Relaxed structures: Ia-3 Tm2O3(110) on F-43m BeSe(110)

1 cell of Tm2O3(110) on 4 of BeSe(110), with [1-11] along [1-1-1]; the film is strained by −0.5% and −0.5% in the plane and +0.6% along its normal. The learned potential PET-MAD placed the film on the substrate, for up to three pairs of terminations. DFT then relaxed up to 6 Å on each side of the interface, with the rest of the substrate held and the rest of the film rigid, and the same atoms of each slab alone.

The interface (40 Be, 60 O, 40 Se and 40 Tm atoms), relaxed in r2SCAN+rVV10:
180
Lattice="7.291 5.1555 0 -7.291 5.1555 0 0 0 50.4" pbc="T T F"
Se 0.002 1.208 7.406
Se -3.643 6.363 7.406
Se 0.002 6.363 7.406
Se 3.648 6.363 7.406
Be -1.821 2.209 7.954
Be 1.825 2.209 7.954
Be -1.821 7.365 7.954
Be 1.825 7.365 7.954
Be 0.003 0.011 9.284
Se -5.467 3.871 9.346
Se -1.821 3.871 9.346
Se 1.824 3.871 9.346
Se 5.47 3.871 9.346
Be -3.643 5.167 9.284
Be 0.003 5.167 9.284
Be 3.648 5.167 9.284
Se 0.001 1.28 11.153
Be -1.821 2.573 11.175
Be 1.824 2.573 11.175
Se -3.645 6.436 11.153
Se 0.001 6.436 11.153
Se 3.646 6.436 11.153
Be -1.821 7.729 11.175
Be 1.824 7.729 11.175
Be 0 0 12.974
Se -5.468 3.867 12.974
Se -1.823 3.867 12.974
Se 1.823 3.867 12.974
Se 5.468 3.867 12.974
Be -3.646 5.155 12.974
Be 0 5.155 12.974
Be 3.645 5.155 12.974
Se 0 1.289 14.797
Be -1.823 2.578 14.797
Be 1.823 2.578 14.797
Se -3.646 6.444 14.797
Se 0 6.444 14.797
Se 3.645 6.444 14.797
Be -1.823 7.733 14.797
Be 1.823 7.733 14.797
Be 0 0 16.62
Se -5.468 3.867 16.62
Se -1.823 3.867 16.62
Se 1.823 3.867 16.62
Se 5.468 3.867 16.62
Be -3.646 5.155 16.62
Be 0 5.155 16.62
Be 3.645 5.155 16.62
Se 0 1.289 18.443
Be -1.823 2.578 18.443
Be 1.823 2.578 18.443
Se -3.646 6.444 18.443
Se 0 6.444 18.443
Se 3.645 6.444 18.443
Be -1.823 7.733 18.443
Be 1.823 7.733 18.443
Se -5.468 3.87 20.233
Se -1.825 3.87 20.238
Se 1.821 3.88 20.238
Se 5.47 3.872 20.242
Be -0.01 0.007 20.288
Be -3.646 5.15 20.262
Be 0 5.155 20.279
Be 3.655 5.165 20.31
Be 1.798 2.552 21.999
Be -1.811 7.69 21.997
Be 1.853 7.686 21.989
Be -1.836 2.638 22.068
Se 0.029 6.426 22.126
Se -3.666 6.453 22.071
Se -0.034 1.282 22.155
Se 3.676 6.419 22.219
Se -5.445 3.852 23.739
Se 1.802 3.782 23.812
Se -1.846 4.003 23.832
Se -1.792 8.898 23.836
Be -3.738 5.248 24.021
Be 0.063 5.121 24.128
Be 0.034 10.174 24.052
Be 3.639 4.848 24.221
O -3.832 6.034 25.402
O 0.061 0.475 25.469
O 0.141 5.928 25.522
O 3.615 5.503 25.626
Tm 2.092 7.094 25.642
Tm -1.818 1.756 25.686
Tm -1.843 6.831 25.735
Tm 1.539 2.057 25.995
O -3.44 2.903 26.297
O -0.313 2.985 26.332
O -1.79 8.388 27.182
Tm -3.892 4.606 27.331
O 1.447 8.2 27.322
O 1.991 3.659 27.472
Tm -0.004 4.6 27.539
Tm -0.053 9.779 27.508
O -1.987 5.663 27.582
Tm 3.88 4.627 27.759
O -5.585 5.965 27.825
O 5.591 6.022 27.781
Tm -1.619 7.223 29.144
O -0.263 3.207 29.247
O -3.637 3.667 29.252
O 0.262 5.993 29.318
Tm 1.777 2.404 29.383
O 3.279 5.982 29.429
Tm 1.763 7.559 29.411
O 3.843 3.203 29.523
O -0.155 8.818 29.53
Tm -2.108 2.068 29.585
O -5.466 5.984 30.895
Tm -0.28 4.665 30.964
O -2.057 6.131 30.976
O 5.56 5.667 31.144
Tm -3.705 4.654 31.216
Tm 3.587 4.652 31.216
O 1.611 3.639 31.291
O -1.948 3.322 31.537
O 1.937 8.331 31.456
Tm 0.161 9.798 31.47
Tm 1.975 2.081 32.809
O 0.047 5.642 32.903
O 3.356 6.095 32.9
O 3.904 3.303 32.966
Tm -1.895 1.751 33.063
Tm -1.888 6.877 33.056
O 0.156 0.954 33.222
O -3.817 5.655 33.215
O -0.392 8.466 33.151
Tm 1.54 7.226 33.31
O -1.827 3.328 34.581
O 1.596 3.18 34.671
Tm 3.372 4.627 34.654
O 1.914 8.795 34.82
Tm -0.058 4.653 34.903
Tm -0.06 9.812 34.903
O 5.256 5.67 34.988
O -1.712 6.126 35.136
Tm -3.488 4.678 35.151
O 1.711 5.979 35.223
Tm -1.658 2.084 36.496
O 3.698 3.65 36.591
O -0.276 8.355 36.583
O 0.272 0.841 36.658
Tm 1.776 7.557 36.742
Tm 1.769 2.429 36.75
O -4.023 6 36.84
O -3.475 3.211 36.906
O -0.165 3.667 36.903
Tm -2.096 7.224 36.997
O 1.813 5.975 38.329
O 5.263 6.168 38.443
Tm -0.274 9.847 38.423
O -1.733 5.676 38.598
Tm 3.595 4.643 38.65
Tm -3.707 4.672 38.662
O 1.614 8.792 38.724
O 1.929 3.132 38.928
Tm 0.168 4.616 38.897
O -1.928 8.462 39.001
Tm 1.982 7.269 40.312
O 0.049 0.489 40.443
O -3.394 3.321 40.425
O -3.936 6.078 40.452
Tm -1.868 1.751 40.601
O -0.327 3.347 40.728
O 3.498 5.61 40.691
O 0.156 6.087 40.721
Tm -1.904 6.918 40.655
Tm 1.592 2.128 41.009
O -1.875 8.52 42.132
Tm -3.98 4.643 42.185
O 1.585 8.317 42.184
Tm -0.045 4.726 42.339
Tm -0.027 9.834 42.401
O 1.913 3.804 42.536
Tm 3.89 4.71 42.594
O -2.015 5.429 42.557
O -5.6 5.935 42.746
O 5.51 6.157 42.693

The strained slab of Ia-3 Tm2O3(110) alone (60 O and 40 Tm atoms), relaxed in r2SCAN+rVV10:
100
Lattice="7.291 5.1555 0 -7.291 5.1555 0 0 0 30.72" pbc="T T F"
O -0.058 0.42 6.899
O -3.9 6.298 6.91
O -3.452 3.195 6.976
Tm 2.089 7.109 6.951
O 0.143 6.188 7.103
Tm -1.861 1.669 7.157
O 3.485 5.637 7.242
Tm -1.889 6.835 7.172
Tm 1.446 1.944 7.343
O -0.381 3.148 7.296
Tm -3.919 4.617 8.5
O -1.818 8.423 8.506
O 1.619 8.278 8.637
O 1.933 3.579 8.788
Tm 0.002 4.617 8.752
Tm -0.063 9.748 8.827
O -2.007 5.644 8.9
Tm 3.806 4.604 9.117
O 5.576 6.051 9.148
O -5.636 5.942 9.154
O -0.282 3.191 10.529
O -3.606 3.658 10.514
Tm -1.621 7.19 10.481
O 0.268 5.973 10.612
Tm 1.754 2.38 10.699
Tm 1.78 7.552 10.717
O 3.272 5.966 10.788
Tm -2.11 2.071 10.947
O 3.827 3.155 10.867
O -0.152 8.767 10.858
O -5.457 5.958 12.216
Tm -0.272 4.639 12.285
O -2.048 6.105 12.297
Tm -3.697 4.628 12.537
Tm 3.595 4.625 12.537
O 5.568 5.641 12.465
O 1.62 3.613 12.612
O 1.946 8.305 12.777
Tm 0.17 9.771 12.79
O -1.939 3.296 12.858
Tm 1.984 2.055 14.129
O 0.055 5.616 14.224
O 3.365 6.069 14.221
O 3.913 3.277 14.287
Tm -1.887 1.725 14.384
Tm -1.88 6.851 14.377
O 0.164 0.928 14.543
O -3.809 5.629 14.536
O -0.383 8.44 14.472
Tm 1.548 7.2 14.631
O -1.819 3.302 15.902
O 1.605 3.154 15.992
Tm 3.381 4.601 15.975
O 1.922 8.769 16.141
Tm -0.049 4.627 16.224
Tm -0.051 9.786 16.224
O 5.265 5.644 16.309
Tm -3.479 4.652 16.472
O 1.719 5.953 16.544
O -1.704 6.1 16.457
Tm -1.649 2.057 17.817
O 3.707 3.624 17.912
O -0.267 8.329 17.904
O 0.281 0.815 17.979
Tm 1.778 2.403 18.071
Tm 1.784 7.531 18.063
O -3.466 3.184 18.227
O -0.157 3.64 18.224
O -4.014 5.974 18.161
Tm -2.087 7.198 18.318
O 1.822 5.949 19.65
Tm -0.266 9.821 19.744
O 5.272 6.142 19.764
O -1.725 5.65 19.919
Tm -3.698 4.646 19.983
Tm 3.604 4.616 19.971
O 1.622 8.766 20.045
O 1.938 3.106 20.249
Tm 0.176 4.59 20.218
O -1.919 8.436 20.322
Tm 1.99 7.243 21.633
O -3.386 3.295 21.746
O 0.058 0.463 21.764
O -3.928 6.052 21.773
Tm -1.86 1.724 21.922
O -0.319 3.321 22.049
O 3.507 5.584 22.012
O 0.165 6.06 22.042
Tm -1.895 6.892 21.976
Tm 1.6 2.102 22.33
Tm -3.972 4.617 23.506
O 1.594 8.291 23.505
O -1.867 8.494 23.453
Tm -0.036 4.7 23.66
Tm -0.019 9.808 23.723
O 1.922 3.778 23.857
Tm 3.899 4.684 23.915
O -2.007 5.403 23.878
O 5.518 6.13 24.014
O -5.592 5.909 24.067

The interface (40 Be, 60 O, 40 Se and 40 Tm atoms), relaxed in r2SCAN+rVV10:
180
Lattice="7.291 5.1555 0 -7.291 5.1555 0 0 0 50.4" pbc="T T F"
Se 0.002 1.208 7.364
Se -3.643 6.363 7.364
Se 0.002 6.363 7.364
Se 3.648 6.363 7.364
Be -1.821 2.209 7.912
Be 1.825 2.209 7.912
Be -1.821 7.365 7.912
Be 1.825 7.365 7.912
Be 0.003 0.011 9.242
Be -3.643 5.167 9.242
Be 0.003 5.167 9.242
Be 3.648 5.167 9.242
Se -5.467 3.871 9.304
Se -1.821 3.871 9.304
Se 1.824 3.871 9.304
Se 5.47 3.871 9.304
Se 0.001 1.28 11.111
Be -1.821 2.573 11.133
Be 1.824 2.573 11.133
Se -3.645 6.436 11.111
Se 0.001 6.436 11.111
Se 3.646 6.436 11.111
Be -1.821 7.729 11.133
Be 1.824 7.729 11.133
Be 0 0 12.933
Se -5.468 3.867 12.933
Se -1.823 3.867 12.933
Se 1.823 3.867 12.933
Se 5.468 3.867 12.933
Be -3.646 5.155 12.933
Be 0 5.155 12.933
Be 3.645 5.155 12.933
Se 0 1.289 14.755
Be -1.823 2.578 14.755
Be 1.823 2.578 14.755
Se -3.646 6.444 14.755
Se 0 6.444 14.755
Se 3.645 6.444 14.755
Be -1.823 7.733 14.755
Be 1.823 7.733 14.755
Be 0 0 16.578
Se -5.468 3.867 16.578
Se -1.823 3.867 16.578
Se 1.823 3.867 16.578
Se 5.468 3.867 16.578
Be -3.646 5.155 16.578
Be 0 5.155 16.578
Be 3.645 5.155 16.578
Se 0 1.289 18.401
Be -1.823 2.578 18.401
Be 1.823 2.578 18.401
Se -3.646 6.444 18.401
Se 0 6.444 18.401
Se 3.645 6.444 18.401
Be -1.823 7.733 18.401
Be 1.823 7.733 18.401
Se -5.457 3.864 20.217
Se -1.821 3.87 20.195
Se 1.82 3.869 20.204
Be -3.631 5.16 20.243
Se -1.829 9.015 20.224
Be -0.007 10.28 20.177
Be 0.006 5.174 20.263
Be 3.635 5.163 20.262
Se -0.037 1.302 21.993
Be 1.869 2.528 21.965
Be -1.907 2.597 22.004
Be -1.806 7.689 22.019
Be 1.838 7.734 22.038
Se -3.617 6.429 22.08
Se 0.03 6.427 22.131
Se 3.62 6.402 22.157
Be -0.011 9.935 23.323
Se 1.808 3.655 23.802
Se -1.862 3.869 23.768
Se -5.443 3.953 23.876
Se -1.805 8.954 23.924
Be 3.544 4.921 24.11
Be 0.028 4.974 24.081
Be -3.556 5.267 24.136
O 3.499 5.546 25.513
O 0.089 5.659 25.457
O -3.53 6.031 25.503
Tm -2.102 1.833 25.725
Tm 1.806 7.043 25.95
Tm 1.756 1.762 25.964
Tm -1.562 6.991 26.131
O -0.178 2.564 26.222
O -3.655 2.949 26.479
O 0.165 8.191 26.465
Tm 0.199 4.33 27.39
O -5.691 5.468 27.546
O 2.147 3.092 27.56
O 5.485 5.897 27.576
Tm -3.655 4.671 27.691
Tm 3.626 4.72 27.684
O -1.623 5.51 27.775
O 1.724 5.896 27.836
O -2.212 8.267 27.826
Tm -0.277 9.509 28.002
Tm 1.574 1.805 29.313
O -3.602 3.149 29.262
O -0.171 3.289 29.3
Tm -1.851 1.807 29.54
O 0.124 7.947 29.512
O -3.814 5.929 29.62
Tm -1.842 6.937 29.555
O 3.78 5.475 29.769
Tm 2.029 6.928 29.791
O -0.078 0.489 29.887
Tm -3.445 4.362 31.14
O 1.911 2.796 31.235
O -2.063 8.402 31.227
O -1.515 5.605 31.301
Tm -0.018 4.017 31.394
Tm -0.011 9.2 31.386
O -1.952 2.779 31.547
O 1.481 5.601 31.483
O 2.029 8.39 31.549
Tm 3.408 4.377 31.641
O 0.038 0.461 32.911
O -3.844 5.47 32.993
Tm -2.067 6.936 32.98
Tm 1.798 1.791 33.233
O 3.772 5.934 33.16
Tm 1.799 6.949 33.233
O -0.176 7.962 33.308
Tm -1.626 1.803 33.486
O 0.15 3.27 33.472
O 3.556 3.123 33.553
Tm 0.188 9.52 34.825
O 1.569 5.506 34.916
O -1.74 5.959 34.92
O 2.117 8.298 34.983
Tm -3.676 4.724 35.073
Tm 3.609 4.694 35.08
O -2.179 3.134 35.167
O 5.659 5.491 35.239
O -5.604 5.946 35.231
Tm -0.247 4.375 35.327
O 3.677 3.117 36.597
Tm 1.585 6.974 36.67
O -0.191 8.421 36.687
O 0.126 2.806 36.837
Tm -1.847 1.789 36.92
Tm -1.845 6.948 36.919
O 3.469 5.931 37.004
Tm 2.016 1.767 37.168
O -3.5 5.474 37.152
O -0.076 5.622 37.24
Tm 3.843 4.353 38.59
O -2.059 3.252 38.66
O 5.763 5.609 38.728
O 1.912 7.938 38.685
Tm -0.007 4.076 38.844
Tm -0.025 9.165 38.823
O -5.799 5.616 38.939
O 2.017 3.222 39.003
O -1.944 7.888 39.026
Tm -3.887 4.402 39.068
Tm -2.032 1.784 40.468
O 3.479 5.467 40.486
O 0.05 5.646 40.457
O -3.527 5.912 40.72
Tm 1.772 1.811 40.844
O -0.176 2.865 40.81
Tm 1.807 6.983 40.772
O 0.128 8.526 40.983
O -3.7 3.142 41.069
Tm -1.648 7.001 41.136
Tm 0.276 4.47 42.343
O 2.126 3.263 42.384
Tm -3.647 4.686 42.518
O 5.563 6.01 42.456
Tm 3.615 4.776 42.568
O -5.653 5.43 42.602
O -1.659 5.319 42.808
O 1.783 6.057 42.768
O -2.072 8.392 42.757
Tm -0.315 9.655 42.777

The strained slab of Ia-3 Tm2O3(110) alone (60 O and 40 Tm atoms), relaxed in r2SCAN+rVV10:
100
Lattice="7.291 5.1555 0 -7.291 5.1555 0 0 0 30.72" pbc="T T F"
O 3.528 5.46 6.935
O 0.098 5.618 6.867
Tm -2.166 1.727 7.065
O -0.173 2.572 7.144
O -3.511 6.195 7.093
Tm 1.807 1.712 7.29
Tm 1.785 6.86 7.253
Tm -1.52 6.878 7.442
O 0.185 8.328 7.448
O -3.678 3.041 7.503
Tm 0.18 4.276 8.561
O 2.089 3.069 8.845
O -5.711 5.469 8.803
Tm -3.641 4.684 8.884
O 5.519 5.908 8.86
Tm 3.63 4.644 8.955
O -1.591 5.462 9.096
O 1.716 5.862 9.134
O -2.14 8.25 9.101
Tm -0.253 9.449 9.21
O -3.592 3.108 10.477
Tm 1.561 1.768 10.598
O -0.181 3.227 10.56
O 0.148 7.916 10.739
Tm -1.844 1.767 10.831
Tm -1.832 6.9 10.823
O -3.812 5.9 10.876
O 3.789 5.441 11.047
O -0.074 0.429 11.136
Tm 2.047 6.894 11.057
Tm -3.44 4.329 12.403
O 1.916 2.763 12.498
O -2.058 8.369 12.49
O -1.51 5.572 12.565
Tm -0.007 9.167 12.649
Tm -0.013 3.984 12.657
O 1.486 5.568 12.747
O -1.948 2.746 12.81
O 2.034 8.357 12.813
Tm 3.413 4.344 12.904
O 0.043 0.428 14.175
Tm -2.062 6.903 14.244
O -3.839 5.437 14.256
O 3.777 5.901 14.424
Tm 1.803 1.758 14.496
Tm 1.804 6.916 14.497
O -0.171 7.929 14.572
Tm -1.621 1.77 14.75
O 0.155 3.237 14.736
O 3.561 3.09 14.817
Tm 0.193 9.487 16.089
O 1.574 5.473 16.18
O -1.735 5.926 16.183
O 2.122 8.265 16.246
Tm -3.671 4.691 16.336
Tm 3.613 4.661 16.343
O -2.174 3.102 16.431
O 5.664 5.458 16.502
O -5.6 5.913 16.495
Tm -0.243 4.342 16.59
O 3.681 3.084 17.861
Tm 1.59 6.941 17.934
O -0.186 8.388 17.951
O 0.131 2.773 18.1
Tm -1.842 1.756 18.183
Tm -1.84 6.915 18.183
O 3.474 5.898 18.268
Tm 2.021 1.734 18.431
O -3.495 5.441 18.416
O -0.072 5.589 18.504
O -2.055 3.219 19.924
Tm 3.848 4.32 19.853
O 1.917 7.905 19.949
O 5.768 5.576 19.991
Tm -0.002 4.043 20.107
Tm -0.02 9.132 20.087
O -5.794 5.583 20.203
O 2.022 3.189 20.266
Tm -3.883 4.369 20.331
O -1.939 7.855 20.29
Tm -2.027 1.751 21.732
O 3.484 5.434 21.749
O 0.055 5.613 21.721
O -3.522 5.879 21.983
Tm 1.812 6.95 22.036
Tm 1.777 1.778 22.108
O -0.171 2.832 22.073
O 0.133 8.493 22.246
O -3.696 3.109 22.333
Tm -1.643 6.968 22.4
O 2.131 3.23 23.648
Tm 0.281 4.437 23.606
O 5.568 5.977 23.719
Tm -3.642 4.653 23.782
Tm 3.62 4.743 23.831
O -5.648 5.397 23.866
O 1.787 6.024 24.032
O -2.068 8.359 24.021
Tm -0.31 9.621 24.04
O -1.654 5.286 24.071
